Relaxed structures from a DFT study of Sb on Al's site at the I2 stacking fault on (0001) in AlN (P63mc)

They can include metastable forms and reference structures, such as a clean host or a free molecule. Learned potentials proposed many of the starting structures, and made any amorphous part.

A guest at one site (Al119N120Sb), relaxed in r2SCAN:
240
Lattice="9.3213 -5.3817 0 0 10.7633 0 -1.5536 -0.8969 24.9637" pbc="T T T"
N 4.66 -2.69 1.863
N 7.767 -2.69 1.863
N -0.001 0.001 1.863
N 3.107 0.001 1.864
N 6.213 0.001 1.864
N 1.553 2.692 1.864
N 4.66 2.692 1.864
N 7.766 2.691 1.864
N 0 5.382 1.863
N 3.107 5.382 1.864
N 6.213 5.382 1.864
N 1.553 8.073 1.863
Al 6.213 -3.587 2.459
Al 1.553 -0.896 2.46
Al 4.66 -0.896 2.461
Al 7.767 -0.896 2.459
Al -0.001 1.795 2.46
Al 3.106 1.795 2.461
Al 6.213 1.795 2.461
Al 1.553 4.485 2.461
Al 4.66 4.485 2.461
Al 7.767 4.485 2.46
Al -0.001 7.176 2.459
Al 3.107 7.177 2.459
N 6.213 -3.587 4.353
N 1.553 -0.896 4.354
N 4.66 -0.896 4.355
N 7.767 -0.896 4.354
N 0 1.795 4.354
N 3.106 1.795 4.355
N 6.213 1.795 4.355
N 1.553 4.485 4.354
N 4.66 4.485 4.355
N 7.767 4.485 4.354
N -0.001 7.176 4.353
N 3.106 7.177 4.354
Al 4.66 -2.69 4.95
Al 7.767 -2.69 4.95
Al -0.001 0.001 4.95
Al 3.106 0.001 4.951
Al 6.214 0 4.95
Al 1.553 2.691 4.951
Al 4.66 2.691 4.952
Al 7.767 2.691 4.951
Al -0.001 5.383 4.95
Al 3.106 5.383 4.95
Al 6.213 5.383 4.951
Al 1.553 8.073 4.95
N 4.661 -2.69 6.844
N 7.767 -2.691 6.844
N -0.002 0 6.844
N 3.106 0.001 6.846
N 6.215 0 6.844
N 1.553 2.691 6.846
N 4.659 2.691 6.846
N 7.767 2.691 6.844
N 0 5.383 6.844
N 3.106 5.384 6.844
N 6.213 5.383 6.844
N 1.552 8.073 6.844
Al 6.214 -3.587 7.443
Al 1.552 -0.896 7.44
Al 4.661 -0.896 7.44
Al 7.769 -0.897 7.44
Al -0.001 1.794 7.44
Al 3.106 1.795 7.446
Al 6.214 1.794 7.44
Al 1.553 4.486 7.44
Al 4.659 4.486 7.44
Al 7.766 4.485 7.44
Al -0.001 7.176 7.443
Al 3.106 7.178 7.44
N 6.214 -3.587 9.339
N 1.55 -0.896 9.333
N 4.663 -0.896 9.333
N 7.772 -0.899 9.334
N -0.001 1.792 9.333
N 3.106 1.795 9.343
N 6.214 1.792 9.333
N 1.555 4.487 9.333
N 4.658 4.487 9.333
N 7.762 4.483 9.334
N -0.001 7.176 9.339
N 3.106 7.182 9.334
Al 4.66 -2.687 9.934
Al 7.77 -2.692 9.934
Al -0.005 -0.002 9.929
Al 3.106 -0.005 9.932
Al 6.218 -0.002 9.929
Al 1.548 2.694 9.932
Al 4.665 2.694 9.932
Al 7.764 2.69 9.934
Al 0.002 5.381 9.934
Al 3.106 5.388 9.929
Al 6.211 5.381 9.934
Al 1.553 8.077 9.934
N 4.662 -2.686 11.843
N 7.77 -2.694 11.843
N -0.011 -0.005 11.83
N 3.107 -0.023 11.837
N 6.224 -0.005 11.83
N 1.532 2.703 11.837
N 4.68 2.703 11.837
N 7.765 2.688 11.843
N 0.004 5.382 11.843
N 3.106 5.395 11.83
N 6.209 5.382 11.843
N 1.551 8.077 11.843
Al 7.761 -4.488 12.447
Al 6.22 -1.797 12.447
Al 1.548 0.895 12.444
Al 4.665 0.895 12.444
Al 7.773 0.894 12.447
Al 3.106 3.594 12.444
Al 1.553 6.286 12.447
Al 4.66 6.286 12.447
Al -0.007 8.967 12.447
Al 3.106 -1.799 12.451
Al -0.005 3.591 12.451
Al 6.218 3.591 12.451
N 7.715 -4.499 14.356
N 3.106 -1.783 14.373
N 6.253 -1.831 14.356
N 1.28 0.74 14.386
N 4.933 0.74 14.386
N 7.819 0.883 14.356
N 0.008 3.583 14.373
N 6.205 3.583 14.373
N 3.106 3.904 14.386
N 1.539 6.332 14.356
N 4.673 6.332 14.356
N -0.04 8.932 14.356
Sb 3.106 1.795 14.601
Al 6.213 -3.587 14.972
Al 1.5 -0.981 14.993
Al 4.712 -0.982 14.993
Al 7.768 -0.897 14.969
Al -0.101 1.792 14.993
Al 6.313 1.792 14.993
Al 7.766 4.485 14.969
Al 1.505 4.574 14.993
Al 4.708 4.573 14.993
Al -0.001 7.176 14.972
Al 3.106 7.177 14.969
N 3.106 1.795 16.768
N 6.213 -3.587 16.875
N 1.55 -0.917 16.881
N 4.663 -0.917 16.88
N 7.763 -0.894 16.87
N -0.021 1.803 16.881
N 6.233 1.803 16.88
N 1.536 4.499 16.881
N 4.677 4.499 16.881
N 7.771 4.488 16.87
N -0.001 7.176 16.875
N 3.106 7.171 16.87
Al 1.537 0.889 17.423
Al 4.676 0.889 17.423
Al 3.106 3.607 17.423
Al 7.759 -4.488 17.476
Al 3.106 -1.803 17.471
Al 6.221 -1.799 17.476
Al 7.775 0.894 17.476
Al -0.009 3.593 17.471
Al 6.222 3.593 17.471
Al 1.552 6.289 17.476
Al 4.661 6.289 17.476
Al -0.008 8.965 17.476
N 1.56 0.902 19.326
N 4.653 0.902 19.326
N 3.106 3.581 19.326
N 7.765 -4.486 19.367
N 3.106 -1.795 19.363
N 6.216 -1.793 19.367
N 7.769 0.896 19.367
N -0.003 3.59 19.363
N 6.215 3.59 19.363
N 1.554 6.282 19.367
N 4.659 6.282 19.367
N -0.003 8.97 19.367
Al 1.554 -0.892 19.946
Al 4.659 -0.892 19.946
Al 0.003 1.794 19.946
Al 3.106 1.795 19.942
Al 6.21 1.794 19.946
Al 1.555 4.483 19.946
Al 4.657 4.483 19.946
Al 6.213 -3.587 19.962
Al 7.768 -0.897 19.962
Al 7.766 4.485 19.962
Al -0.001 7.176 19.962
Al 3.106 7.178 19.962
N 1.553 -0.892 21.842
N 4.66 -0.892 21.842
N 0.003 1.793 21.842
N 3.106 1.795 21.837
N 6.21 1.793 21.842
N 1.556 4.484 21.842
N 4.656 4.484 21.842
N 6.213 -3.587 21.853
N 7.768 -0.897 21.853
N 7.766 4.485 21.853
N -0.001 7.176 21.853
N 3.106 7.178 21.853
Al 7.769 -4.483 22.444
Al 3.106 -1.79 22.441
Al 6.212 -1.792 22.444
Al 1.554 0.898 22.442
Al 4.659 0.898 22.442
Al 7.765 0.898 22.444
Al 0.002 3.587 22.441
Al 3.106 3.587 22.442
Al 6.211 3.587 22.441
Al 1.553 6.277 22.444
Al 4.659 6.277 22.444
Al 0.001 8.972 22.444
N 7.768 -4.483 24.338
N 3.106 -1.792 24.336
N 6.212 -1.792 24.338
N 1.554 0.898 24.336
N 4.659 0.898 24.336
N 7.766 0.899 24.338
N 0 3.588 24.336
N 3.106 3.587 24.336
N 6.212 3.588 24.336
N 1.553 6.278 24.338
N 4.66 6.278 24.338
N 0.001 8.971 24.338
Al 6.214 -3.587 24.933
Al 1.553 -0.896 24.934
Al 4.659 -0.896 24.934
Al 7.767 -0.896 24.932
Al 0 1.795 24.934
Al 3.106 1.795 24.935
Al 6.213 1.795 24.934
Al 1.553 4.485 24.934
Al 4.66 4.485 24.934
Al 7.767 4.485 24.932
Al -0.001 7.176 24.933
Al 3.106 7.177 24.932

A guest at one site (Al119N120Sb), relaxed in r2SCAN:
240
Lattice="9.3213 -5.3817 0 0 10.7633 0 -1.5536 -0.8969 24.9637" pbc="T T T"
N 7.756 -2.678 1.838
N -0.002 -0.002 1.84
N 6.213 -0.002 1.84
N 7.775 2.704 1.838
N -0.01 5.397 1.841
N 3.105 5.401 1.834
N 6.22 5.397 1.841
N 4.656 -2.678 1.853
N 3.105 0.015 1.862
N 1.547 2.702 1.854
N 4.663 2.702 1.854
N 1.554 8.085 1.853
Al 6.21 -3.575 2.447
Al 1.55 -0.886 2.449
Al 4.661 -0.886 2.449
Al 7.767 -0.89 2.446
Al -0.021 1.792 2.414
Al 3.105 1.812 2.447
Al 6.232 1.792 2.414
Al 1.549 4.511 2.421
Al 4.661 4.511 2.421
Al 7.764 4.492 2.446
Al 0 7.188 2.447
Al 3.105 7.188 2.448
N 6.201 -3.57 4.341
N 7.772 -0.89 4.345
N -0.045 1.779 4.287
N 6.255 1.779 4.287
N 1.548 4.525 4.302
N 4.662 4.525 4.302
N 7.76 4.491 4.345
N 0.009 7.193 4.341
N 3.105 7.193 4.345
N 1.554 -0.876 4.352
N 4.656 -0.876 4.352
N 3.105 1.836 4.36
Al 1.479 2.725 4.842
Al 4.732 2.725 4.842
Al 4.654 -2.675 4.944
Al 7.756 -2.683 4.942
Al -0.01 0.012 4.936
Al 3.105 0.033 4.923
Al 6.221 0.012 4.936
Al 7.776 2.699 4.942
Al 0 5.4 4.942
Al 3.105 5.391 4.922
Al 6.21 5.4 4.942
Al 1.557 8.088 4.944
N 1.218 2.8 6.662
N 4.992 2.8 6.662
N 4.635 -2.67 6.846
N 7.686 -2.673 6.842
N -0.006 0.012 6.843
N 3.105 0.024 6.848
N 6.216 0.012 6.843
N 7.845 2.709 6.842
N -0.016 5.424 6.844
N 3.105 5.374 6.827
N 6.226 5.424 6.844
N 1.575 8.094 6.846
Al 6.177 -3.57 7.449
Al 7.766 -0.889 7.434
Al -0.11 1.801 7.43
Al 6.32 1.801 7.43
Al 1.518 4.497 7.425
Al 4.692 4.497 7.425
Al 7.765 4.492 7.434
Al 0.033 7.193 7.449
Al 3.105 7.171 7.439
Al 1.536 -0.888 7.46
Al 4.674 -0.888 7.46
Sb 3.105 2.041 7.504
N 6.205 -3.601 9.35
N 7.761 -0.904 9.339
N -0.005 1.789 9.339
N 6.216 1.789 9.339
N 1.544 4.45 9.342
N 4.667 4.45 9.342
N 7.771 4.478 9.339
N 3.105 7.148 9.341
N 0.006 7.163 9.35
N 1.555 -0.917 9.357
N 4.656 -0.917 9.357
N 3.105 1.71 9.672
Al 4.655 -2.716 9.95
Al 7.757 -2.696 9.942
Al 0.001 -0.008 9.943
Al 6.21 -0.008 9.943
Al 7.775 2.686 9.942
Al 3.105 5.349 9.932
Al -0.006 5.367 9.94
Al 6.216 5.367 9.94
Al 1.556 8.048 9.95
Al 3.105 -0.082 10.045
Al 1.524 2.676 10.028
Al 4.687 2.676 10.028
N 3.105 5.356 11.848
N 4.656 -2.716 11.859
N 7.76 -2.7 11.852
N 3.105 -0.06 11.937
N 0.003 -0.01 11.853
N 6.207 -0.01 11.853
N 1.531 2.685 11.916
N 4.68 2.685 11.916
N 7.771 2.682 11.852
N -0.008 5.367 11.852
N 6.219 5.367 11.852
N 1.555 8.047 11.859
Al 7.769 -4.494 12.46
Al 3.105 -1.841 12.502
Al 6.205 -1.807 12.461
Al 1.554 0.876 12.488
Al 4.657 0.876 12.488
Al 7.763 0.887 12.46
Al -0.02 3.583 12.485
Al 3.105 3.573 12.487
Al 6.23 3.583 12.485
Al 1.55 6.254 12.46
Al 4.66 6.254 12.46
Al 0.005 8.956 12.461
N 7.768 -4.494 14.368
N 3.105 -1.823 14.399
N 6.208 -1.805 14.369
N 1.55 0.883 14.391
N 4.661 0.883 14.391
N 7.764 0.888 14.368
N -0.012 3.581 14.386
N 3.105 3.576 14.388
N 6.222 3.581 14.386
N 1.551 6.261 14.368
N 4.659 6.261 14.369
N 0.002 8.959 14.369
Al 6.211 -3.6 14.973
Al 1.554 -0.912 14.986
Al 4.657 -0.912 14.986
Al 7.758 -0.904 14.981
Al -0.004 1.785 14.983
Al 3.105 1.781 14.989
Al 6.214 1.785 14.983
Al 1.548 4.472 14.983
Al 4.663 4.472 14.983
Al 7.774 4.478 14.981
Al -0.001 7.164 14.973
Al 3.105 7.15 14.986
N 6.212 -3.596 16.868
N 1.551 -0.906 16.877
N 4.659 -0.907 16.877
N 7.762 -0.903 16.873
N -0.004 1.787 16.875
N 3.105 1.786 16.879
N 6.214 1.787 16.875
N 1.55 4.476 16.875
N 4.66 4.476 16.875
N 7.769 4.479 16.873
N -0.001 7.167 16.868
N 3.105 7.161 16.877
Al 7.766 -4.491 17.465
Al 3.105 -1.805 17.464
Al 6.212 -1.802 17.466
Al 1.55 0.889 17.466
Al 4.66 0.889 17.466
Al 7.766 0.891 17.465
Al -0.004 3.581 17.464
Al 3.105 3.581 17.466
Al 6.215 3.581 17.464
Al 1.55 6.269 17.466
Al 4.66 6.27 17.466
Al -0.001 8.961 17.465
N 7.766 -4.488 19.357
N 3.105 -1.798 19.357
N 6.212 -1.798 19.358
N 1.551 0.894 19.358
N 4.659 0.893 19.358
N 7.767 0.894 19.357
N -0.002 3.584 19.357
N 3.105 3.585 19.358
N 6.213 3.585 19.357
N 1.551 6.275 19.358
N 4.66 6.275 19.358
N -0.002 8.966 19.357
Al 1.552 -0.9 19.949
Al 4.658 -0.9 19.949
Al 7.766 -0.9 19.949
Al 3.105 1.791 19.95
Al 6.212 1.791 19.948
Al 4.659 4.482 19.948
Al 7.767 4.482 19.95
Al -0.002 7.173 19.95
Al 3.105 7.173 19.948
Al 6.213 -3.591 19.95
Al -0.002 1.791 19.95
Al 1.551 4.482 19.95
N 6.213 -3.587 21.842
N 1.552 -0.895 21.842
N 4.657 -0.896 21.841
N 7.766 -0.895 21.84
N -0.002 1.795 21.843
N 3.105 1.795 21.843
N 6.212 1.794 21.841
N 1.551 4.486 21.843
N 4.658 4.486 21.84
N 7.767 4.486 21.842
N -0.002 7.178 21.841
N 3.105 7.178 21.84
Al 7.766 -4.483 22.436
Al 3.104 -1.792 22.434
Al 6.212 -1.792 22.43
Al 1.552 0.898 22.436
Al 4.659 0.898 22.435
Al 7.767 0.899 22.432
Al -0.003 3.589 22.434
Al 3.106 3.589 22.434
Al 6.212 3.59 22.43
Al 1.552 6.282 22.433
Al 4.657 6.281 22.432
Al 0 8.971 22.435
N 7.765 -4.48 24.33
N 3.102 -1.788 24.327
N 6.212 -1.788 24.319
N 1.552 0.903 24.331
N 4.66 0.902 24.329
N 7.769 0.904 24.322
N -0.004 3.593 24.327
N 3.107 3.593 24.327
N 6.212 3.594 24.319
N 1.552 6.288 24.324
N 4.655 6.286 24.322
N 0.001 8.975 24.328
Al 3.104 -3.581 24.922
Al 6.207 -3.579 24.913
Al 1.552 -0.89 24.926
Al 4.659 -0.896 24.914
Al 7.762 -0.888 24.914
Al -0.003 1.8 24.921
Al 3.106 1.8 24.921
Al 6.217 1.803 24.913
Al 1.552 4.495 24.91
Al 4.663 4.494 24.914
Al 7.766 4.485 24.915
Al -0.001 7.183 24.922

A guest at one site (Al119N120Sb), relaxed in r2SCAN:
240
Lattice="9.3213 -5.3817 0 0 10.7633 0 -1.5536 -0.8969 24.9637" pbc="T T T"
N 4.67 -2.707 1.843
N -0.002 -0.001 1.842
N 6.23 -0.011 1.836
N 7.785 2.688 1.843
N 3.105 5.381 1.842
N 6.23 5.381 1.84
N 1.56 8.056 1.84
N 7.78 -2.697 1.855
N 3.114 -0.011 1.856
N 1.566 2.682 1.864
N 4.672 2.687 1.856
N 0.009 5.371 1.855
Al 6.226 -3.594 2.449
Al 1.542 -0.915 2.416
Al 4.682 -0.914 2.423
Al 3.122 1.783 2.449
Al 6.238 1.781 2.423
Al 4.669 4.5 2.416
Al 7.773 4.478 2.448
Al 0.009 7.165 2.449
Al 3.114 7.171 2.448
Al 7.779 -0.905 2.45
Al 0.008 1.785 2.451
Al 1.564 4.479 2.451
N 6.235 -3.589 4.343
N 1.519 -0.929 4.289
N 4.694 -0.922 4.304
N 7.783 -0.908 4.347
N 6.25 1.775 4.304
N 4.669 4.528 4.289
N 7.77 4.475 4.347
N 0.01 7.155 4.343
N 3.115 7.175 4.347
N 0.019 1.784 4.354
N 3.143 1.771 4.362
N 1.57 4.47 4.354
Al 3.1 -0.082 4.844
Al 4.727 2.735 4.844
Al 4.677 -2.7 4.944
Al 7.784 -2.696 4.946
Al 0.006 -0.015 4.938
Al 6.222 -0.007 4.924
Al 1.581 2.673 4.925
Al 7.782 2.678 4.944
Al 0.011 5.368 4.946
Al 3.122 5.381 4.938
Al 6.226 5.384 4.944
Al 1.555 8.058 4.944
N 3.035 -0.345 6.664
N 4.921 2.923 6.664
N 4.69 -2.726 6.846
N 7.798 -2.683 6.848
N 0.009 -0.011 6.845
N 6.207 0.002 6.829
N 7.811 2.68 6.846
N 0.006 5.349 6.848
N 3.119 5.377 6.845
N 6.269 5.44 6.844
N 1.529 7.993 6.844
N 1.574 2.677 6.85
Al 1.505 -0.996 7.432
Al 4.654 -0.934 7.427
Al 7.764 -0.897 7.441
Al 6.241 1.815 7.427
Al 7.774 4.478 7.436
Al 4.72 4.573 7.432
Al 3.114 7.17 7.436
Al 6.247 -3.568 7.451
Sb 3.321 1.668 7.506
Al 0 1.774 7.461
Al 1.568 4.492 7.462
Al -0.003 7.134 7.451
N 1.548 -0.899 9.341
N 4.627 -0.889 9.344
N 7.744 -0.885 9.343
N 6.188 1.816 9.344
N 4.658 4.488 9.341
N 7.764 4.49 9.341
N 3.099 7.173 9.341
N 6.207 -3.577 9.352
N -0.016 1.805 9.359
N 1.535 4.49 9.359
N -0.015 7.174 9.352
N 3.035 1.834 9.675
Al 4.646 -2.688 9.942
Al -0.006 0.004 9.945
Al 6.185 0.015 9.934
Al 7.756 2.7 9.942
Al 3.099 5.381 9.945
Al 6.215 5.39 9.944
Al 1.545 8.065 9.944
Al 7.748 -2.677 9.952
Al 3.08 -0.019 10.03
Al 1.482 2.73 10.047
Al 4.662 2.72 10.03
Al -0.024 5.389 9.952
N 6.192 0.011 11.85
N 4.644 -2.691 11.854
N 7.747 -2.678 11.861
N -0.007 0.008 11.855
N 3.092 -0.017 11.918
N 1.501 2.719 11.939
N 4.666 2.71 11.918
N 7.758 2.702 11.854
N -0.023 5.39 11.861
N 3.095 5.38 11.855
N 6.209 5.389 11.854
N 1.543 8.07 11.854
Al 7.76 -4.474 12.463
Al 3.094 -1.809 12.487
Al 6.192 -1.784 12.462
Al 1.536 0.907 12.49
Al 4.648 0.903 12.489
Al 7.747 0.909 12.462
Al -0.041 3.609 12.504
Al 3.088 3.594 12.49
Al 6.219 3.604 12.487
Al 1.539 6.277 12.463
Al 4.651 6.279 12.462
Al -0.007 8.975 12.462
N 7.76 -4.478 14.371
N 3.096 -1.801 14.388
N 6.198 -1.787 14.37
N 1.541 0.9 14.393
N 4.651 0.901 14.39
N 7.752 0.904 14.371
N -0.025 3.6 14.401
N 3.096 3.594 14.393
N 6.213 3.598 14.388
N 1.542 6.279 14.371
N 4.652 6.28 14.37
N -0.007 8.974 14.37
Al 6.204 -3.583 14.975
Al 1.545 -0.896 14.985
Al 4.647 -0.896 14.985
Al 7.745 -0.886 14.988
Al -0.012 1.801 14.988
Al 3.096 1.798 14.991
Al 6.205 1.802 14.985
Al 1.539 4.489 14.988
Al 4.654 4.489 14.985
Al 7.766 4.493 14.983
Al -0.011 7.179 14.975
Al 3.097 7.17 14.983
N 6.207 -3.585 16.87
N 1.546 -0.897 16.877
N 4.652 -0.896 16.877
N 7.755 -0.892 16.879
N -0.008 1.797 16.878
N 3.1 1.796 16.881
N 6.208 1.797 16.877
N 1.545 4.488 16.879
N 4.655 4.488 16.877
N 7.764 4.489 16.875
N -0.007 7.177 16.87
N 3.1 7.174 16.875
Al 7.761 -4.482 17.467
Al 3.1 -1.794 17.466
Al 6.205 -1.793 17.468
Al 1.546 0.898 17.468
Al 4.654 0.898 17.468
Al 7.761 0.901 17.468
Al -0.01 3.591 17.466
Al 3.101 3.591 17.468
Al 6.21 3.591 17.466
Al 1.546 6.28 17.468
Al 4.655 6.28 17.467
Al -0.006 8.97 17.467
N 7.764 -4.485 19.359
N 3.104 -1.794 19.359
N 6.21 -1.795 19.36
N 1.55 0.896 19.36
N 4.658 0.896 19.36
N 7.765 0.898 19.36
N -0.004 3.588 19.359
N 3.104 3.588 19.36
N 6.212 3.588 19.359
N 1.55 6.279 19.36
N 4.658 6.279 19.359
N -0.003 8.969 19.359
Al 6.212 -3.588 19.952
Al 1.551 -0.898 19.952
Al 4.657 -0.898 19.952
Al 7.765 -0.898 19.95
Al -0.003 1.794 19.951
Al 3.104 1.793 19.952
Al 6.211 1.794 19.95
Al 1.55 4.484 19.951
Al 4.658 4.484 19.95
Al 7.766 4.485 19.951
Al -0.003 7.176 19.952
Al 3.105 7.175 19.95
N 6.216 -3.591 21.842
N 1.554 -0.899 21.845
N 4.662 -0.9 21.845
N 7.769 -0.9 21.842
N 0.002 1.791 21.844
N 3.107 1.791 21.845
N 6.215 1.791 21.842
N 1.554 4.481 21.843
N 4.661 4.482 21.843
N 7.77 4.483 21.844
N 0 7.174 21.844
N 3.109 7.173 21.842
Al 7.77 -4.486 22.437
Al 3.108 -1.797 22.436
Al 6.217 -1.798 22.435
Al 1.555 0.894 22.438
Al 4.662 0.895 22.436
Al 7.769 0.892 22.433
Al 0 3.584 22.436
Al 3.108 3.585 22.437
Al 6.216 3.585 22.431
Al 1.555 6.276 22.432
Al 4.663 6.277 22.434
Al 0.001 8.967 22.437
N 7.774 -4.487 24.329
N 3.111 -1.8 24.329
N 6.222 -1.8 24.326
N 1.558 0.892 24.333
N 4.666 0.894 24.329
N 7.772 0.888 24.324
N 0.003 3.58 24.329
N 3.112 3.584 24.331
N 6.219 3.583 24.321
N 1.559 6.274 24.321
N 4.669 6.276 24.324
N 0.004 8.964 24.332
Al 6.221 -3.592 24.924
Al 1.559 -0.903 24.923
Al 4.67 -0.904 24.912
Al 0.006 1.789 24.928
Al 3.113 1.79 24.922
Al 6.224 1.791 24.916
Al -1.548 4.478 24.924
Al 1.554 4.483 24.916
Al 4.67 4.483 24.915
Al 7.768 4.482 24.916
Al 0.005 7.165 24.915
Al 3.113 7.166 24.916

A guest at one site (Al119N120Sb), relaxed in r2SCAN:
240
Lattice="9.3213 -5.3817 0 0 10.7633 0 -1.5536 -0.8969 24.9637" pbc="T T T"
N 4.653 -2.707 1.837
N 7.75 -2.693 1.841
N -0.017 -0.011 1.834
N 6.216 -0.001 1.839
N -0.016 5.382 1.838
N 3.108 5.382 1.84
N 1.544 8.057 1.841
N 3.099 -0.011 1.854
N 1.541 2.688 1.854
N 4.648 2.682 1.862
N 7.755 2.685 1.853
N 6.204 5.372 1.853
Al 6.204 -3.597 2.446
Al 1.532 -0.913 2.421
Al 4.672 -0.914 2.414
Al 7.762 -0.903 2.446
Al -0.024 1.782 2.422
Al 3.091 1.784 2.447
Al 6.205 1.785 2.449
Al 1.545 4.501 2.415
Al 4.65 4.48 2.449
Al 7.756 4.477 2.448
Al -0.012 7.17 2.446
Al 3.1 7.172 2.446
N 6.204 -3.607 4.341
N 1.52 -0.922 4.302
N 4.696 -0.929 4.286
N 7.765 -0.907 4.345
N -0.036 1.776 4.303
N 1.545 4.528 4.288
N 7.752 4.475 4.345
N -0.021 7.175 4.341
N 3.098 7.176 4.345
N 3.07 1.771 4.36
N 6.194 1.784 4.352
N 4.643 4.47 4.352
Al 3.113 -0.083 4.841
Al 1.488 2.735 4.843
Al 4.658 -2.705 4.942
Al 7.753 -2.703 4.941
Al -0.009 -0.006 4.921
Al 6.207 -0.015 4.936
Al 4.632 2.673 4.922
Al 7.751 2.686 4.944
Al -0.012 5.385 4.942
Al 3.092 5.381 4.936
Al 6.203 5.368 4.944
Al 1.537 8.064 4.942
N 3.179 -0.349 6.659
N 1.295 2.922 6.664
N 4.685 -2.771 6.842
N 7.724 -2.702 6.844
N 0.007 0.002 6.827
N 6.205 -0.011 6.843
N 4.64 2.678 6.848
N 7.737 2.699 6.846
N 6.208 5.349 6.846
N -0.055 5.439 6.842
N 3.094 5.377 6.843
N 1.523 8.037 6.844
Al 6.217 -3.629 7.449
Al 4.708 -0.996 7.429
Al 1.56 -0.934 7.425
Al 7.761 -0.903 7.434
Al -0.028 1.815 7.425
Al 7.771 4.485 7.439
Al 1.494 4.573 7.431
Al -0.033 7.195 7.449
Al 3.1 7.171 7.434
Sb 2.894 1.668 7.504
Al 6.214 1.775 7.459
Al 4.645 4.492 7.459
N 6.228 -3.589 9.35
N 1.586 -0.888 9.342
N 4.666 -0.898 9.339
N 7.77 -0.89 9.339
N 0.025 1.817 9.342
N 1.555 4.49 9.34
N 7.791 4.497 9.341
N 0.006 7.187 9.35
N 3.115 7.174 9.339
N 6.229 1.806 9.357
N 4.679 4.491 9.357
N 3.178 1.837 9.672
Al 4.669 -2.697 9.942
Al 7.778 -2.681 9.94
Al 0.028 0.015 9.932
Al 6.219 0.005 9.943
Al 7.786 2.706 9.95
Al -0.001 5.391 9.942
Al 3.115 5.383 9.943
Al 6.237 5.39 9.95
Al 1.568 8.076 9.94
Al 3.133 -0.017 10.027
Al 1.551 2.722 10.028
Al 4.731 2.732 10.045
N 0.022 0.012 11.848
N 4.67 -2.692 11.852
N 7.777 -2.679 11.852
N 3.122 -0.016 11.915
N 6.22 0.009 11.853
N 1.547 2.711 11.916
N 4.712 2.72 11.937
N 7.787 2.705 11.859
N 0.004 5.39 11.852
N 3.118 5.382 11.853
N 6.237 5.391 11.859
N 1.569 8.074 11.852
Al 7.788 -4.472 12.46
Al 3.12 -1.807 12.485
Al 6.22 -1.787 12.459
Al 1.566 0.904 12.486
Al 4.677 0.908 12.488
Al 7.775 0.909 12.461
Al -0.005 3.605 12.486
Al 3.126 3.595 12.488
Al 6.254 3.61 12.502
Al 1.563 6.28 12.46
Al 4.675 6.278 12.461
Al 0.021 8.98 12.46
N 7.782 -4.476 14.368
N 3.118 -1.8 14.385
N 6.221 -1.789 14.367
N 1.563 0.902 14.388
N 4.673 0.901 14.391
N 7.775 0.905 14.369
N 0 3.599 14.386
N 3.117 3.595 14.391
N 6.239 3.601 14.399
N 1.562 6.281 14.368
N 4.672 6.28 14.369
N 0.015 8.977 14.368
Al 6.224 -3.583 14.973
Al 1.566 -0.895 14.983
Al 4.669 -0.895 14.983
Al 7.769 -0.888 14.981
Al 0.009 1.803 14.983
Al 3.117 1.799 14.989
Al 6.226 1.802 14.986
Al 1.56 4.49 14.983
Al 4.674 4.49 14.986
Al 7.789 4.497 14.986
Al 0.009 7.182 14.973
Al 3.116 7.171 14.981
N 6.221 -3.585 16.868
N 1.561 -0.895 16.875
N 4.667 -0.896 16.874
N 7.77 -0.892 16.873
N 0.006 1.798 16.875
N 3.113 1.797 16.878
N 6.222 1.798 16.877
N 1.558 4.489 16.875
N 4.668 4.489 16.877
N 7.78 4.491 16.877
N 0.006 7.179 16.868
N 3.113 7.175 16.873
Al 7.774 -4.48 17.467
Al 3.113 -1.794 17.464
Al 6.219 -1.792 17.465
Al 1.559 0.899 17.466
Al 4.667 0.899 17.465
Al 7.774 0.901 17.465
Al 0.004 3.592 17.464
Al 3.113 3.592 17.465
Al 6.223 3.592 17.464
Al 1.558 6.281 17.465
Al 4.668 6.281 17.465
Al 0.008 8.972 17.467
N 7.77 -4.483 19.359
N 3.109 -1.794 19.357
N 6.217 -1.794 19.358
N 1.555 0.897 19.358
N 4.663 0.897 19.357
N 7.771 0.898 19.357
N 0.002 3.588 19.357
N 3.109 3.589 19.357
N 6.218 3.589 19.357
N 1.555 6.279 19.358
N 4.664 6.28 19.357
N 0.003 8.97 19.359
Al 6.216 -3.588 19.95
Al 4.662 -0.896 19.949
Al 7.77 -0.896 19.949
Al 3.109 1.794 19.949
Al 6.216 1.795 19.948
Al 1.555 4.485 19.949
Al 4.663 4.485 19.948
Al 0.002 7.176 19.95
Al 3.109 7.176 19.949
Al 1.556 -0.897 19.951
Al 0.002 1.795 19.95
Al 7.77 4.485 19.95
N 6.213 -3.59 21.841
N 1.552 -0.898 21.844
N 4.658 -0.898 21.842
N 7.767 -0.899 21.841
N -0.001 1.792 21.844
N 3.105 1.792 21.841
N 6.211 1.792 21.839
N 1.552 4.482 21.841
N 4.658 4.482 21.839
N 7.766 4.483 21.843
N -0.002 7.174 21.841
N 3.106 7.174 21.841
Al 7.766 -4.486 22.434
Al 3.106 -1.796 22.435
Al 6.212 -1.796 22.43
Al 1.552 0.895 22.436
Al 4.658 0.896 22.434
Al 7.764 0.896 22.431
Al -0.002 3.586 22.435
Al 3.106 3.584 22.434
Al 6.211 3.585 22.432
Al 1.551 6.276 22.43
Al 4.659 6.275 22.431
Al -0.001 8.967 22.434
N 7.762 -4.487 24.327
N 3.103 -1.798 24.329
N 6.209 -1.798 24.319
N 1.548 0.893 24.331
N 4.654 0.896 24.327
N 7.759 0.895 24.322
N -0.005 3.585 24.329
N 3.103 3.581 24.327
N 6.206 3.582 24.323
N 1.548 6.274 24.319
N 4.655 6.271 24.322
N -0.005 8.964 24.327
Al 6.204 -3.59 24.914
Al 1.548 -0.902 24.921
Al 4.66 -0.899 24.914
Al 7.757 -0.898 24.913
Al -0.006 1.79 24.921
Al 3.101 1.789 24.926
Al 6.207 1.79 24.922
Al 1.552 4.483 24.914
Al 4.655 4.479 24.922
Al 7.758 4.478 24.91
Al -0.006 7.166 24.914
Al 3.102 7.166 24.913
